Relaxed surfaces of Er3Ru2Ge3 (Cmcm)

Miller indices refer to the conventional cell with roughly a = 4.2 Å, b = 10.7 Å, c = 13.8 Å. A slab's termination, or an adsorbate's site, needn't be the most stable one. Unless it was free, the lattice is the bulk crystal's, which may come from another functional.

A (010) slab (12 Er, 12 Ge and 8 Ru atoms), relaxed in RPBE:
32
Lattice="4.2824 0 0 0 13.9726 0 0 0 24.4359" pbc="T T F"
Er 0 1.494 7.872
Er 0 5.493 7.872
Ge 2.141 7.617 7.994
Ge 2.141 13.342 7.994
Er 2.141 10.479 8.405
Ge 2.141 3.493 8.607
Ru 0 8.12 9.145
Ru 0 12.839 9.145
Ru 2.141 1.162 9.871
Ru 2.141 5.825 9.871
Ge 0 10.479 10.41
Er 0 3.493 10.683
Ge 0 0.565 10.978
Ge 0 6.421 10.978
Er 2.141 8.556 11.339
Er 2.141 12.403 11.339
Er 2.141 1.57 13.097
Er 2.141 5.417 13.097
Ge 0 7.551 13.458
Ge 0 13.407 13.458
Er 0 10.479 13.753
Ge 0 3.493 14.026
Ru 2.141 8.148 14.565
Ru 2.141 12.811 14.565
Ru 0 1.134 15.291
Ru 0 5.852 15.291
Ge 2.141 10.479 15.829
Er 2.141 3.493 16.03
Ge 2.141 0.631 16.442
Ge 2.141 6.355 16.442
Er 0 8.48 16.564
Er 0 12.479 16.564

A (010) slab with N added as an adsorbate (24 Er, 24 Ge, 1 N and 16 Ru atoms), relaxed in RPBE with the first 36 atoms held:
65
Lattice="8.5647 0 0 0 13.9726 0 0 0 24.4359" pbc="T T F"
Er 0 1.494 6.622
Er 4.282 1.494 6.622
Er 0 5.493 6.622
Er 4.282 5.493 6.622
Ge 2.141 7.617 6.744
Ge 6.424 7.617 6.744
Ge 2.141 13.342 6.744
Ge 6.424 13.342 6.744
Er 2.141 10.479 7.155
Er 6.424 10.479 7.155
Ge 2.141 3.493 7.357
Ge 6.424 3.493 7.357
Ru 0 8.12 7.895
Ru 4.282 8.12 7.895
Ru 0 12.839 7.895
Ru 4.282 12.839 7.895
Ru 2.141 1.162 8.621
Ru 6.424 1.162 8.621
Ru 2.141 5.825 8.621
Ru 6.424 5.825 8.621
Ge 0 10.479 9.16
Ge 4.282 10.479 9.16
Er 0 3.493 9.433
Er 4.282 3.493 9.433
Ge 0 0.565 9.728
Ge 4.282 0.565 9.728
Ge 0 6.421 9.728
Ge 4.282 6.421 9.728
Er 2.141 8.556 10.089
Er 6.424 8.556 10.089
Er 2.141 12.403 10.089
Er 6.424 12.403 10.089
Er 2.141 1.57 11.847
Er 6.424 1.57 11.847
Er 2.141 5.417 11.847
Er 6.424 5.417 11.847
Ge 8.56 7.548 12.207
Ge 4.276 7.551 12.222
Ge 4.276 13.408 12.222
Ge 8.561 13.411 12.207
Er 8.495 10.479 12.445
Er 4.28 10.479 12.462
Ge 4.284 3.493 12.742
Ge 0 3.493 12.826
Ru 2.12 8.154 13.318
Ru 6.423 8.158 13.306
Ru 2.12 12.805 13.318
Ru 6.423 12.801 13.306
Ru 8.559 1.14 14.025
Ru 8.559 5.846 14.025
Ru 4.274 1.137 14.055
Ru 4.274 5.849 14.055
Ge 2.163 10.48 14.42
Ge 6.358 10.479 14.536
Er 2.194 3.493 14.788
Er 6.37 3.493 14.784
Ge 2.119 0.632 15.19
Ge 6.445 0.624 15.168
Ge 2.119 6.354 15.19
Ge 6.445 6.362 15.168
Er 4.295 8.449 15.3
Er 4.295 12.51 15.3
Er 0.112 8.611 15.486
Er 0.111 12.348 15.486
N 1.053 10.48 16.058

A (010) slab with N added as an adsorbate (24 Er, 24 Ge, 1 N and 16 Ru atoms), relaxed in RPBE with the first 36 atoms held:
65
Lattice="8.5647 0 0 0 13.9726 0 0 0 24.4359" pbc="T T F"
Er 0 1.494 6.622
Er 4.282 1.494 6.622
Er 0 5.493 6.622
Er 4.282 5.493 6.622
Ge 2.141 7.617 6.744
Ge 6.424 7.617 6.744
Ge 2.141 13.342 6.744
Ge 6.424 13.342 6.744
Er 2.141 10.479 7.155
Er 6.424 10.479 7.155
Ge 2.141 3.493 7.357
Ge 6.424 3.493 7.357
Ru 0 8.12 7.895
Ru 4.282 8.12 7.895
Ru 0 12.839 7.895
Ru 4.282 12.839 7.895
Ru 2.141 1.162 8.621
Ru 6.424 1.162 8.621
Ru 2.141 5.825 8.621
Ru 6.424 5.825 8.621
Ge 0 10.479 9.16
Ge 4.282 10.479 9.16
Er 0 3.493 9.433
Er 4.282 3.493 9.433
Ge 0 0.565 9.728
Ge 4.282 0.565 9.728
Ge 0 6.421 9.728
Ge 4.282 6.421 9.728
Er 2.141 8.556 10.089
Er 6.424 8.556 10.089
Er 2.141 12.403 10.089
Er 6.424 12.403 10.089
Er 2.141 1.57 11.847
Er 6.424 1.57 11.847
Er 2.141 5.417 11.847
Er 6.424 5.417 11.847
Ge 4.299 7.569 12.213
Ge 8.548 7.569 12.213
Ge 4.305 13.433 12.218
Ge 8.542 13.433 12.218
Er 4.39 10.52 12.528
Er 8.457 10.52 12.528
Ge 4.287 3.479 12.782
Ge 8.56 3.479 12.782
Ru 2.141 12.771 13.123
Ru 2.141 8.086 13.302
Ru 6.424 12.763 13.259
Ru 6.424 8.178 13.382
Ru 0.008 5.844 14.03
Ru 4.275 5.844 14.03
Ru 0.015 1.127 14.083
Ru 4.268 1.127 14.083
Ge 2.141 10.404 14.393
Ge 6.424 10.544 14.714
Er 6.424 3.446 14.792
Er 2.141 3.489 14.771
Ge 6.424 0.556 15.069
Ge 2.141 0.622 15.244
Ge 2.141 6.35 15.2
Ge 6.424 6.302 15.159
Er 4.301 8.466 15.317
Er 8.546 8.466 15.317
Er 0.289 12.438 15.598
Er 3.993 12.438 15.598
N 2.141 13.106 16.483
